Relaxed point defects in SnC2O4 (C2/c)

Each is one defect in a periodic cell, named by the atoms that it adds and removes. Nearby atoms may have rearranged, and its site needn't be the most stable one. Unless it was free, the lattice is the bulk crystal's, which may come from another functional.

Sn in place of one O atom (C16O31Sn9, charge -2), loosely relaxed in r2SCAN+rVV10:
56
Lattice="-4.7084 -5.4226 6.6722 4.7084 -5.4226 -6.6722 10.2605 0 0.0788" pbc="T T T"
O 11.727 -5.557 -5.692
Sn 3.841 -4.745 -5.183
O 5.734 -5.732 -4.308
C 10.914 -3.805 -3.693
O 8.543 -3.511 -3.653
O 3.234 -6.487 -3.63
C 5.607 -6.707 -3.531
C 4.196 -7.143 -3.15
C 9.504 -4.219 -3.235
O 11.901 -4.376 -3.147
O 6.559 -7.383 -3.047
O 9.412 -5.221 -2.487
O 4.082 -8.148 -2.399
O 4.112 -2.656 -2.383
Sn 11.575 -6.057 -1.791
Sn 6.288 -3.313 -1.785
Sn 5.978 -9.131 -1.622
O 3.378 -5.231 -1.141
O 8.41 -2.687 -0.939
O 8.522 -8.022 -0.819
O 0.904 -4.283 -0.521
O 6.005 -7.027 -0.31
C 3.291 -4.342 -0.259
O 0.72 -10.063 -0.106
C 2.991 -9.534 -0.085
C 8.414 -7.016 -0.11
O 5.993 -1.781 -0.145
C 8.388 -1.742 -0.124
C 1.895 -3.811 0.105
O 4.101 -8.839 0.189
C 7.016 -6.467 0.223
C 1.698 -9.164 0.28
C 7.022 -1.161 0.275
O 9.39 -6.357 0.423
O 4.272 -3.833 0.357
O 9.414 -1.231 0.42
O 6.935 -5.526 1.048
O 1.834 -2.918 0.986
Sn 1.404 -7.191 1.053
Sn 4.378 -7.216 1.574
Sn 3.882 -2.127 1.798
Sn -1.328 -4.64 1.956
O 6.315 -8.337 2.105
O 6.015 -2.894 2.519
O 0.641 -5.078 2.996
O -1.647 -6.465 3.119
C 0.707 -6.434 3.191
O 3.597 -3.873 3.16
C 5.978 -3.87 3.304
C -0.562 -7.033 3.561
C 4.603 -4.433 3.707
O 1.829 -6.91 3.799
O 7.008 -4.429 3.79
O 4.566 -5.37 4.523
Sn -3.39 -6.17 5.203
O -1.517 -5.211 5.89

Sn in place of one O atom (C16O31Sn9, charge -4), loosely relaxed in r2SCAN+rVV10:
56
Lattice="-4.7084 -5.4226 6.6722 4.7084 -5.4226 -6.6722 10.2605 0 0.0788" pbc="T T T"
O 11.757 -5.477 -5.697
Sn 3.881 -4.775 -5.202
O 5.767 -5.723 -4.274
O 3.273 -6.53 -3.696
C 10.923 -3.765 -3.623
O 8.563 -3.393 -3.6
C 5.639 -6.698 -3.494
C 4.223 -7.155 -3.162
C 9.502 -4.114 -3.139
O 6.59 -7.332 -2.963
O 11.897 -4.309 -3.03
O 4.097 -8.136 -2.382
O 4.042 -2.608 -2.426
O 9.368 -5.072 -2.347
Sn 1.296 -6.027 -1.662
Sn 6.069 -3.298 -1.647
Sn 5.992 -9.047 -1.488
O 3.299 -5.381 -0.981
O 8.302 -2.778 -0.813
O 8.405 -8.174 -0.725
O 5.94 -7.022 -0.373
O 0.871 -4.408 -0.267
C 3.205 -4.309 -0.217
O 0.791 -10.164 -0.111
C 3.069 -9.65 -0.104
C 8.324 -7.082 -0.114
C 8.333 -1.766 -0.087
O 5.95 -1.66 -0.13
C 6.99 -6.421 0.071
C 1.972 -3.793 0.148
O 4.177 -8.95 0.197
O 4.318 -3.715 0.223
C 1.792 -9.282 0.272
C 7.01 -1.097 0.288
O 9.321 -6.458 0.409
O 9.391 -1.246 0.391
O 6.933 -5.361 0.742
O 1.884 -2.717 0.915
Sn 1.493 -7.355 1.085
Sn 4.332 -7.163 1.569
Sn -1.169 -4.642 1.72
Sn 3.879 -2.126 1.663
O 6.32 -8.377 2.096
O 6.076 -2.98 2.418
O 0.675 -5.092 2.875
O -1.634 -6.447 2.972
O 3.619 -3.876 3.09
C 0.711 -6.398 3.212
C 6.009 -3.911 3.248
C -0.578 -7.006 3.479
C 4.615 -4.438 3.649
O 7.02 -4.453 3.796
O 1.755 -6.856 3.909
O 4.555 -5.348 4.501
Sn -3.363 -6.226 5.149
O -1.448 -5.322 5.845

Sn in place of one O atom (C16O31Sn9, charge +3, atomic moments summing to 0.7 μB), loosely relaxed in r2SCAN+rVV10:
56
Lattice="-4.7084 -5.4226 6.6722 4.7084 -5.4226 -6.6722 10.2605 0 0.0788" pbc="T T T"
O 11.689 -5.507 -5.689
Sn 3.594 -4.551 -5.045
O 5.667 -5.344 -4.216
C 5.681 -6.412 -3.556
C 10.76 -3.835 -3.639
O 8.366 -3.692 -3.592
O 3.296 -6.303 -3.498
C 4.325 -7.013 -3.161
O 6.703 -7.032 -3.148
O 11.765 -4.44 -3.12
C 9.377 -4.169 -3.055
O 4.25 -8.078 -2.533
O 4.136 -2.864 -2.341
Sn 1.578 -6.363 -2.118
O 9.348 -4.903 -1.987
Sn 6.507 -8.838 -1.799
Sn 6.234 -3.498 -1.67
O 8.534 -7.837 -1.074
O 3.035 -5.344 -0.813
O 8.558 -2.668 -0.756
C 3.194 -9.812 -0.251
O 6.019 -7.11 -0.322
O 6.057 -1.721 -0.258
O 0.792 -9.842 -0.239
C 8.411 -6.987 -0.177
C 3.144 -4.248 -0.182
Sn 10.098 -4.075 -0.176
C 1.965 -3.325 -0.007
C 8.445 -1.624 -0.019
C 1.834 -9.229 0.181
O 4.23 -9.218 0.161
C 7.04 -1.077 0.234
C 6.994 -6.574 0.267
O 4.231 -3.801 0.289
O 9.375 -6.396 0.434
O 9.43 -1.111 0.557
O 2.016 -2.403 0.819
O 1.83 -8.204 0.89
O 6.891 -5.716 1.194
Sn 4.007 -7.432 1.474
Sn 4.172 -1.929 1.663
O 6.112 -8.399 2.143
Sn 8.722 -4.946 2.16
O 6.211 -2.983 2.297
O 0.612 -5.44 2.691
C 6.063 -3.891 3.131
O 3.699 -3.655 3.069
O -1.693 -6.723 3.212
C 0.715 -6.536 3.31
C 4.657 -4.297 3.602
C -0.61 -7.237 3.656
O 1.773 -7.103 3.682
O 7.054 -4.529 3.658
O 4.561 -5.188 4.471
Sn 6.609 -6.17 5.19
O -1.531 -5.421 5.697

Sn in place of one O atom (C16O31Sn9, charge +1, atomic moments summing to 0.6 μB), loosely relaxed in r2SCAN+rVV10:
56
Lattice="-4.7084 -5.4226 6.6722 4.7084 -5.4226 -6.6722 10.2605 0 0.0788" pbc="T T T"
O 11.782 -5.537 -5.554
Sn 3.706 -4.776 -5.097
O 5.701 -5.606 -4.345
O 8.474 -3.764 -3.666
C 10.847 -3.774 -3.602
C 5.635 -6.555 -3.531
O 3.25 -6.36 -3.523
C 9.486 -4.331 -3.166
C 4.246 -7.037 -3.08
O 11.891 -4.264 -3.093
O 6.637 -7.153 -3.037
O 9.501 -5.307 -2.38
O 4.108 -2.639 -2.373
O 4.178 -8.023 -2.326
Sn 1.373 -5.925 -1.782
Sn 6.413 -8.958 -1.745
Sn 6.255 -3.306 -1.593
O 3.392 -5.189 -1.016
O 8.413 -7.891 -0.947
O 8.401 -2.61 -0.943
O 0.824 -10.052 -0.395
O 0.942 -4.278 -0.361
C 3.18 -9.966 -0.279
O 5.893 -7.186 -0.199
C 8.275 -6.922 -0.17
C 3.329 -4.245 -0.185
O 6.013 -1.704 -0.052
C 8.402 -1.674 -0.118
C 1.871 -9.368 -0.015
O 4.269 -9.423 0.182
C 1.936 -3.717 0.197
C 6.873 -6.511 0.286
O 9.229 -6.245 0.328
O 4.327 -3.697 0.361
C 7.055 -1.11 0.359
O 9.446 -1.139 0.377
Sn 1.27 -7.462 0.826
O 1.876 -2.776 1.016
O 6.75 -5.594 1.12
Sn 4.265 -7.674 1.367
Sn 3.96 -1.953 1.796
Sn 8.789 -4.608 1.951
O 6.156 -8.272 2.21
O 6.083 -2.81 2.572
O -1.615 -6.546 2.997
O 0.639 -5.07 3.026
O 3.618 -3.75 3.16
C 6.005 -3.852 3.254
C 0.707 -6.232 3.517
C -0.606 -7.014 3.615
C 4.616 -4.393 3.626
O 7.004 -4.533 3.666
O 1.758 -6.782 3.96
O 4.547 -5.4 4.358
Sn 6.654 -6.337 5.066
O -1.487 -5.611 5.714

Sn in place of one O atom (C16O31Sn9, charge -1, atomic moments summing to 0.6 μB), loosely relaxed in r2SCAN+rVV10:
56
Lattice="-4.7084 -5.4226 6.6722 4.7084 -5.4226 -6.6722 10.2605 0 0.0788" pbc="T T T"
O 11.763 -5.542 -5.673
Sn 3.859 -4.771 -5.214
O 5.77 -5.717 -4.371
C 10.855 -3.741 -3.666
O 3.28 -6.437 -3.624
O 8.477 -3.501 -3.63
C 5.653 -6.655 -3.549
O 11.863 -4.298 -3.16
C 9.454 -4.187 -3.2
C 4.247 -7.093 -3.137
O 6.618 -7.295 -3.037
O 4.144 -8.079 -2.367
O 9.386 -5.183 -2.449
O 4.143 -2.657 -2.378
Sn 11.578 -6.029 -1.821
Sn 6.274 -3.334 -1.69
Sn 6.146 -9.01 -1.596
O 3.366 -5.246 -1.119
O 8.435 -8.014 -0.866
O 8.398 -2.715 -0.906
O 0.91 -4.317 -0.468
O 0.705 -10.071 -0.263
O 5.949 -7.027 -0.288
C 3.295 -4.334 -0.26
C 3.01 -9.653 -0.146
C 8.351 -7.016 -0.133
O 6.006 -1.787 -0.074
C 8.397 -1.756 -0.107
C 1.694 -9.214 0.129
C 1.903 -3.813 0.13
O 4.105 -8.997 0.214
C 6.969 -6.469 0.24
O 4.29 -3.808 0.323
C 7.044 -1.16 0.312
O 9.342 -6.384 0.382
O 9.44 -1.242 0.402
Sn 1.245 -7.347 1.009
O 1.85 -2.918 1.007
O 6.9 -5.532 1.067
Sn 4.284 -7.315 1.519
Sn 3.918 -2.094 1.773
Sn 8.889 -4.641 2.02
O 6.218 -8.254 2.136
O 6.06 -2.899 2.5
O -1.591 -6.496 3.065
O 0.673 -5.04 3.099
O 3.628 -3.854 3.146
C 6.013 -3.895 3.254
C 0.74 -6.28 3.476
C -0.529 -7.022 3.592
C 4.634 -4.454 3.646
O 7.038 -4.497 3.71
O 1.816 -6.794 3.981
O 4.595 -5.441 4.403
Sn -3.442 -6.253 5.126
O -1.52 -5.332 5.86

Sn in place of one O atom (C16O31Sn9, charge -3, atomic moments summing to 0.7 μB), loosely relaxed in r2SCAN+rVV10:
56
Lattice="-4.7084 -5.4226 6.6722 4.7084 -5.4226 -6.6722 10.2605 0 0.0788" pbc="T T T"
O 11.77 -5.473 -5.721
Sn 3.869 -4.775 -5.197
O 5.756 -5.714 -4.277
O 3.258 -6.497 -3.669
C 10.897 -3.794 -3.649
O 8.531 -3.447 -3.619
C 5.629 -6.688 -3.497
C 4.21 -7.136 -3.155
C 9.479 -4.161 -3.167
O 11.873 -4.357 -3.071
O 6.576 -7.338 -2.976
O 4.095 -8.132 -2.39
O 9.363 -5.122 -2.378
O 4.057 -2.642 -2.443
Sn 1.305 -5.999 -1.705
Sn 6.086 -3.317 -1.655
Sn 5.983 -9.059 -1.521
O 3.335 -5.295 -1.051
O 8.454 -8.107 -0.779
O 8.324 -2.762 -0.834
O 5.968 -7.031 -0.339
O 0.886 -4.388 -0.292
C 3.239 -4.291 -0.231
O 0.77 -10.167 -0.141
C 3.048 -9.625 -0.132
C 8.37 -7.051 -0.132
C 8.353 -1.761 -0.095
O 5.962 -1.674 -0.126
C 1.751 -9.272 0.232
O 4.137 -8.914 0.182
C 6.989 -6.459 0.165
C 1.964 -3.803 0.17
O 4.315 -3.688 0.235
O 9.356 -6.377 0.333
C 7.021 -1.1 0.281
O 9.406 -1.252 0.398
O 6.925 -5.46 0.911
O 1.89 -2.786 0.976
Sn 1.392 -7.408 1.125
Sn 4.315 -7.199 1.591
Sn 3.889 -2.101 1.714
Sn -1.236 -4.634 1.792
O 6.307 -8.38 2.099
O 6.082 -2.944 2.429
O -1.629 -6.462 2.976
O 0.673 -5.085 2.953
O 3.637 -3.87 3.106
C 6.027 -3.893 3.239
C 0.71 -6.374 3.294
C -0.569 -7.02 3.488
C 4.64 -4.431 3.649
O 7.044 -4.455 3.757
O 1.776 -6.864 3.912
O 4.593 -5.366 4.474
Sn -3.368 -6.222 5.117
O -1.461 -5.284 5.818

C in place of one Sn atom (C17O32Sn7, charge +2), loosely relaxed in r2SCAN+rVV10:
56
Lattice="-4.7084 -5.4226 6.6722 4.7084 -5.4226 -6.6722 10.2605 0 0.0788" pbc="T T T"
O 12.019 -5.812 -5.206
C 13.181 -6.215 -4.74
O 3.216 -6.07 -3.612
O 5.646 -5.084 -3.612
O 8.221 -3.687 -3.563
C 10.613 -3.804 -3.491
C 5.687 -6.28 -3.26
C 4.35 -6.97 -3.107
O 6.679 -7.003 -2.992
C 9.224 -4.253 -3.012
O 11.599 -4.319 -2.895
O 4.028 -8.024 -2.694
O 4.223 -2.784 -2.629
O 9.142 -5.105 -2.098
Sn 6.274 -3.529 -2.094
Sn 6.647 -8.92 -1.733
Sn 11.234 -6.004 -1.46
O 8.527 -8.028 -0.952
O 3.215 -5.25 -0.956
O 8.868 -2.298 -1.017
O 6.118 -1.058 -0.38
C 3.239 -9.832 -0.307
O 6.032 -7.197 -0.346
O 0.851 -10.048 -0.218
O 0.802 -4.301 -0.153
C 3.21 -4.256 -0.2
C 8.408 -7.079 -0.135
C 8.469 -1.689 -0.085
O 4.25 -9.22 0.142
C 1.845 -9.371 0.182
C 6.992 -6.606 0.241
O 4.236 -3.633 0.228
C 7.144 -1.043 0.212
C 1.842 -3.724 0.281
O 9.388 -6.45 0.366
O 1.808 -8.364 0.925
O 6.889 -5.679 1.071
O 1.839 -2.736 1.059
O 9.253 -1.427 1.084
Sn 3.95 -7.484 1.506
Sn 3.924 -1.979 1.656
Sn 8.929 -4.755 1.767
O 5.965 -8.389 2.249
O 6.131 -2.862 2.276
O 0.813 -5.404 2.416
O -1.563 -6.532 3.012
C 0.834 -6.485 3.042
C 6.06 -3.799 3.102
O 3.664 -3.606 3.124
C -0.512 -7.143 3.382
O 1.874 -7.079 3.467
O 7.056 -4.406 3.614
C 4.674 -4.259 3.585
O 4.597 -5.178 4.413
Sn -3.422 -6.155 4.882
O -1.416 -5.376 5.557

C in place of one Sn atom (C17O32Sn7, charge -2), loosely relaxed in r2SCAN+rVV10:
56
Lattice="-4.7084 -5.4226 6.6722 4.7084 -5.4226 -6.6722 10.2605 0 0.0788" pbc="T T T"
O 11.845 -5.368 -5.937
C 13.189 -5.097 -5.838
O 5.788 -5.621 -4.378
C 5.664 -6.531 -3.574
O 8.346 -3.776 -3.519
O 3.266 -6.335 -3.4
C 10.749 -3.738 -3.392
O 6.655 -7.236 -3.093
C 9.38 -4.386 -3.093
C 4.276 -6.962 -3.024
O 11.78 -4.301 -2.931
O 9.374 -5.465 -2.468
O 4.275 -7.936 -2.201
O 4.09 -2.504 -2.235
Sn 1.46 -6.196 -1.875
Sn 6.316 -8.822 -1.638
Sn 6.211 -3.415 -1.459
O 8.469 -7.953 -1.04
O 3.362 -5.364 -0.867
O 8.393 -2.886 -0.661
O 0.928 -9.708 -0.403
O 0.896 -4.459 -0.298
O 6.055 -7.122 -0.185
C 8.446 -7.036 -0.197
C 3.3 -9.718 -0.134
C 3.267 -4.376 -0.103
O 5.765 -1.71 -0.145
C 8.135 -1.736 -0.079
C 1.896 -9.195 0.216
C 1.869 -3.839 0.214
C 6.943 -1.201 0.175
C 7.075 -6.517 0.259
O 9.459 -6.46 0.307
O 9.086 -0.776 0.314
O 4.291 -9.173 0.44
O 4.249 -3.79 0.437
O 1.828 -8.259 1.048
O 7.051 -5.51 1.01
O 1.793 -2.841 0.969
Sn -1.066 -4.687 1.51
Sn 3.867 -7.444 1.845
Sn 3.872 -1.959 1.764
O 0.996 -5.652 2.323
O 6.03 -8.092 2.618
O 6.023 -2.647 2.591
O -1.485 -6.368 3.08
O 3.649 -3.816 3.081
C 0.894 -6.571 3.163
C 6.04 -3.724 3.23
C 4.685 -4.381 3.538
C -0.518 -7.012 3.595
O 1.877 -7.172 3.701
O 7.081 -4.307 3.658
O 4.702 -5.443 4.203
Sn -3.415 -6.052 4.971
O -1.328 -5.21 5.686

C in place of one Sn atom (C17O32Sn7, charge +1, atomic moments summing to 0.7 μB), loosely relaxed in r2SCAN+rVV10:
56
Lattice="-4.7084 -5.4226 6.6722 4.7084 -5.4226 -6.6722 10.2605 0 0.0788" pbc="T T T"
O 11.975 -5.906 -5.192
C 13.155 -6.243 -4.793
O 3.253 -6.077 -3.645
O 5.679 -5.042 -3.592
O 8.253 -3.706 -3.58
C 10.649 -3.797 -3.472
C 5.684 -6.246 -3.262
C 4.332 -6.924 -3.168
O 6.669 -6.979 -2.972
C 9.256 -4.265 -3.027
O 11.636 -4.304 -2.872
O 4.066 -8.006 -2.745
O 4.236 -2.733 -2.525
O 9.181 -5.141 -2.136
Sn 6.322 -3.493 -1.981
Sn 6.603 -8.901 -1.745
Sn 11.263 -5.998 -1.472
O 8.792 -2.328 -1.094
O 8.515 -8.024 -0.968
O 3.236 -5.273 -0.94
O 5.995 -1.154 -0.368
C 3.223 -9.807 -0.285
O 6.03 -7.21 -0.313
O 0.834 -9.972 -0.223
O 0.823 -4.314 -0.155
C 3.229 -4.273 -0.19
C 8.355 -1.687 -0.16
C 8.408 -7.078 -0.148
C 1.836 -9.313 0.186
O 4.239 -9.202 0.168
O 4.258 -3.662 0.241
C 7.101 -1.117 0.155
C 6.997 -6.613 0.253
O 9.391 -6.452 0.349
C 1.862 -3.725 0.272
O 1.81 -8.298 0.919
O 1.86 -2.727 1.034
O 9.21 -1.428 1.028
O 6.902 -5.683 1.08
Sn 3.968 -7.476 1.551
Sn 3.997 -1.973 1.626
Sn 8.949 -4.751 1.766
O 5.995 -8.362 2.287
O 6.125 -2.894 2.273
O 0.85 -5.434 2.392
O -1.539 -6.526 3.034
C 0.855 -6.498 3.048
C 6.049 -3.821 3.108
O 3.659 -3.61 3.115
C -0.494 -7.124 3.436
O 1.895 -7.1 3.46
O 7.043 -4.419 3.629
C 4.66 -4.267 3.582
O 4.578 -5.19 4.404
Sn 6.76 -6.147 5.011
O -1.444 -5.352 5.586

C in place of one Sn atom (C17O32Sn7, charge -1, atomic moments summing to 0.7 μB), loosely relaxed in r2SCAN+rVV10:
56
Lattice="-4.7084 -5.4226 6.6722 4.7084 -5.4226 -6.6722 10.2605 0 0.0788" pbc="T T T"
O 11.9 -5.392 -5.859
C 13.254 -5.101 -5.724
O 5.755 -5.621 -4.356
C 5.625 -6.539 -3.563
O 3.216 -6.416 -3.468
O 8.345 -3.79 -3.502
C 10.745 -3.75 -3.397
O 6.624 -7.238 -3.075
C 9.381 -4.402 -3.088
C 4.236 -6.994 -3.04
O 11.777 -4.31 -2.934
O 9.379 -5.485 -2.464
O 4.104 -2.543 -2.252
O 4.237 -7.936 -2.184
Sn 1.432 -6.185 -1.859
Sn 6.262 -8.825 -1.604
Sn 6.041 -3.45 -1.52
O 8.432 -8.012 -0.999
O 3.385 -5.23 -0.985
O 8.614 -2.716 -0.722
O 0.934 -9.709 -0.41
O 0.898 -4.5 -0.257
O 6.024 -7.1 -0.204
C 8.423 -7.077 -0.175
C 3.269 -4.295 -0.163
O 5.903 -1.617 -0.205
C 3.309 -9.724 -0.149
C 8.302 -1.666 -0.133
C 7.027 -1.15 0.139
C 1.905 -9.203 0.213
C 7.054 -6.514 0.245
O 9.443 -6.518 0.335
C 1.859 -3.868 0.259
O 4.24 -3.648 0.336
O 4.301 -9.185 0.432
O 9.198 -0.733 0.384
O 7.039 -5.492 0.974
O 1.843 -8.284 1.063
O 1.758 -2.927 1.084
Sn -1.053 -4.736 1.544
Sn 3.889 -7.451 1.836
Sn 3.71 -1.942 1.886
O 0.997 -5.669 2.328
O 6.026 -8.115 2.595
O 6.003 -2.656 2.557
O -1.489 -6.421 3.065
O 3.622 -3.81 3.096
C 0.897 -6.599 3.154
C 6.023 -3.723 3.209
C -0.513 -7.044 3.571
C 4.667 -4.361 3.559
O 7.064 -4.327 3.62
O 1.87 -7.205 3.701
O 4.678 -5.394 4.266
Sn -3.421 -6.05 4.959
O -1.322 -5.206 5.66

C in place of one O atom (C17O31Sn8, charge +2), loosely relaxed in r2SCAN+rVV10:
56
Lattice="-4.7084 -5.4226 6.6722 4.7084 -5.4226 -6.6722 10.2605 0 0.0788" pbc="T T T"
O 11.719 -5.518 -5.549
Sn 13.783 -4.637 -4.958
O 5.446 -5.541 -4.216
C 5.42 -6.514 -3.428
O 8.478 -4.272 -3.367
C 10.784 -3.734 -3.313
O 3.004 -6.358 -3.246
O 6.446 -7.09 -2.957
C 9.601 -4.633 -2.985
C 4.06 -7.051 -2.925
O 11.913 -4.093 -2.867
O 9.892 -5.729 -2.358
O 4.38 -2.57 -2.254
O 4.055 -8.064 -2.221
Sn 6.345 -8.931 -1.725
Sn 1.6 -5.907 -1.574
Sn 6.405 -3.409 -1.548
O 8.263 -8.063 -0.952
O 3.465 -5.097 -0.952
O 8.513 -2.443 -0.999
O 0.77 -9.528 -0.684
C 1.87 -8.929 -0.34
O 0.974 -4.374 -0.268
O 6.063 -1.575 -0.283
C 1.995 -7.573 -0.16
C 8.446 -1.515 -0.166
C 3.063 -9.864 -0.101
C 8.218 -7.111 -0.133
C 3.359 -4.149 -0.112
O 5.828 -7.372 0.009
O 9.225 -6.502 0.33
C 1.934 -3.71 0.276
C 7.057 -1.021 0.271
O 9.452 -0.918 0.348
C 6.836 -6.679 0.395
O 4.333 -3.563 0.406
O 4.089 -9.502 0.573
O 1.81 -2.765 1.064
O 6.793 -5.708 1.174
Sn 3.891 -7.684 1.584
Sn 8.955 -4.809 1.773
Sn 3.956 -1.83 1.813
O 1.099 -5.724 2.163
O 6.068 -2.735 2.455
O 5.86 -8.114 2.673
C 1.05 -6.699 2.915
C 6.004 -3.78 3.136
O 3.598 -3.612 3.14
O 2.039 -7.49 3.21
O -1.329 -6.412 3.202
O 7.004 -4.471 3.519
C 4.595 -4.296 3.533
C -0.31 -7.07 3.578
O 4.51 -5.35 4.202
Sn 6.583 -6.123 5.028
O -1.712 -5.565 6.031

C in place of one O atom (C17O31Sn8, charge -2), loosely relaxed in r2SCAN+rVV10:
56
Lattice="-4.7084 -5.4226 6.6722 4.7084 -5.4226 -6.6722 10.2605 0 0.0788" pbc="T T T"
O 11.631 -5.558 -5.728
Sn 3.575 -4.69 -5.061
O 5.614 -5.61 -4.268
O 3.158 -6.514 -3.66
C 5.538 -6.585 -3.483
C 10.904 -3.881 -3.532
O 8.504 -3.751 -3.522
C 4.14 -7.072 -3.094
C 9.514 -4.403 -3.139
O 6.516 -7.206 -2.977
O 11.888 -4.497 -2.988
O 4.336 -2.889 -2.651
O 9.453 -5.464 -2.465
O 4.05 -7.976 -2.231
Sn 6.449 -3.444 -1.799
Sn 1.266 -6.209 -1.716
Sn 6.015 -8.822 -1.367
O 3.344 -5.321 -0.992
O 8.514 -2.577 -0.983
O 8.285 -8.084 -0.887
O 0.874 -4.395 -0.405
O 6.016 -1.761 -0.304
C 8.332 -7.055 -0.184
O 5.948 -6.947 -0.213
C 3.263 -4.348 -0.213
C 8.405 -1.635 -0.172
O 0.69 -9.675 0.029
C 3.052 -9.399 0.015
O 9.402 -6.476 0.181
C 1.864 -3.834 0.155
C 6.997 -1.131 0.191
C 7.004 -6.43 0.275
O 4.247 -3.741 0.307
O 4.137 -8.828 0.382
O 9.39 -1.054 0.387
C 1.717 -8.94 0.541
O 1.787 -2.896 0.982
O 7.056 -5.465 1.057
C 1.776 -7.945 1.449
Sn -0.845 -4.871 1.661
Sn 3.895 -2.047 1.713
Sn 3.839 -7.206 1.993
O 1.05 -5.788 2.023
O 6.282 -8.37 2.336
O 5.991 -2.795 2.43
C 1.07 -7.081 2.491
O -1.299 -6.64 2.895
O 3.579 -3.746 3.114
C -0.305 -7.387 3.161
C 5.965 -3.728 3.273
O 1.983 -7.175 3.607
C 4.582 -4.246 3.707
O 6.977 -4.247 3.819
O 4.538 -5.109 4.61
Sn -3.576 -5.859 5.278
O -1.618 -4.971 5.899

C in place of one O atom (C17O31Sn8, charge +1, atomic moments summing to 0.5 μB), loosely relaxed in r2SCAN+rVV10:
56
Lattice="-4.7084 -5.4226 6.6722 4.7084 -5.4226 -6.6722 10.2605 0 0.0788" pbc="T T T"
O 11.72 -5.485 -5.615
Sn 3.756 -4.584 -5.289
O 5.528 -5.554 -4.267
C 5.481 -6.525 -3.474
O 8.634 -4.086 -3.488
C 10.991 -3.78 -3.464
O 3.077 -6.384 -3.299
C 9.721 -4.549 -3.108
C 4.118 -7.073 -2.986
O 6.5 -7.102 -2.993
O 12.07 -4.171 -2.92
O 9.907 -5.645 -2.451
O 4.134 -8.1 -2.293
O 4.19 -2.548 -2.137
Sn 6.337 -8.907 -1.663
Sn 1.614 -5.891 -1.741
Sn 6.309 -3.399 -1.533
O 8.325 -7.982 -0.956
O 3.475 -5.207 -0.919
O 8.434 -2.593 -0.899
C 1.696 -7.641 -0.65
O 0.628 -9.776 -0.354
C 1.691 -8.954 -0.372
O 0.99 -4.431 -0.322
C 3.004 -9.701 -0.212
O 6.012 -1.637 -0.199
O 5.888 -7.219 -0.111
C 8.28 -7.024 -0.145
C 3.366 -4.26 -0.081
C 8.397 -1.627 -0.108
O 4.038 -9.197 0.343
C 6.895 -6.567 0.339
C 1.942 -3.792 0.254
C 7.029 -1.051 0.292
O 9.283 -6.441 0.355
O 9.425 -1.068 0.403
O 4.339 -3.697 0.47
O 1.809 -2.841 1.037
O 6.84 -5.633 1.161
Sn 4.176 -7.543 1.705
Sn 9.012 -4.806 1.828
Sn 3.939 -1.917 1.822
O 0.915 -5.694 2.305
O 6.202 -8.245 2.408
O 6.025 -2.755 2.593
C 0.885 -6.648 3.111
O -1.506 -6.453 3.214
O 3.555 -3.662 3.184
C 5.952 -3.802 3.282
O 1.884 -7.326 3.519
C 4.544 -4.321 3.649
C -0.49 -7.064 3.675
O 6.943 -4.472 3.701
O 4.453 -5.329 4.377
Sn 6.605 -6.186 5.149
O -1.677 -5.431 5.956

C in place of one O atom (C17O31Sn8, charge -1, atomic moments summing to 0.7 μB), loosely relaxed in r2SCAN+rVV10:
56
Lattice="-4.7084 -5.4226 6.6722 4.7084 -5.4226 -6.6722 10.2605 0 0.0788" pbc="T T T"
O 11.64 -5.539 -5.71
Sn 13.823 -4.699 -4.982
O 5.605 -5.58 -4.301
O 3.151 -6.444 -3.613
C 5.534 -6.536 -3.494
O 8.388 -3.906 -3.518
C 10.762 -3.81 -3.404
C 4.142 -7.015 -3.067
C 9.429 -4.49 -3.087
O 6.525 -7.139 -2.986
O 11.803 -4.376 -2.974
O 4.408 -2.916 -2.679
O 9.436 -5.563 -2.452
O 4.069 -7.913 -2.198
Sn 1.316 -6.209 -1.692
Sn 6.44 -3.439 -1.732
Sn 6.105 -8.812 -1.481
O 8.295 -8.039 -0.954
O 3.353 -5.299 -0.997
O 8.517 -2.535 -1.011
O 0.879 -4.392 -0.388
O 6.017 -1.706 -0.329
C 8.33 -7.048 -0.193
C 3.27 -4.32 -0.223
C 8.409 -1.602 -0.19
O 5.942 -7.075 -0.095
O 0.694 -9.655 -0.024
C 3.075 -9.471 0.004
O 9.395 -6.465 0.18
C 1.87 -3.81 0.154
C 7.001 -1.095 0.184
C 6.994 -6.498 0.346
O 4.258 -3.712 0.286
O 4.169 -8.979 0.446
O 9.396 -1.023 0.368
C 1.724 -8.967 0.49
O 1.793 -2.864 0.97
O 7.032 -5.561 1.159
C 1.755 -7.96 1.388
Sn -0.82 -4.869 1.668
Sn 3.908 -2.014 1.683
Sn 3.855 -7.458 2.005
O 1.103 -5.771 2.032
O 6.008 -2.766 2.411
C 1.142 -7.06 2.474
O 6.021 -8.171 2.594
O -1.233 -6.653 2.9
C -0.244 -7.403 3.148
O 3.585 -3.731 3.068
C 5.979 -3.707 3.244
O 2.064 -7.199 3.564
C 4.591 -4.249 3.64
O 6.986 -4.223 3.805
O 4.544 -5.161 4.497
Sn -3.588 -5.871 5.215
O -1.618 -5.007 5.856
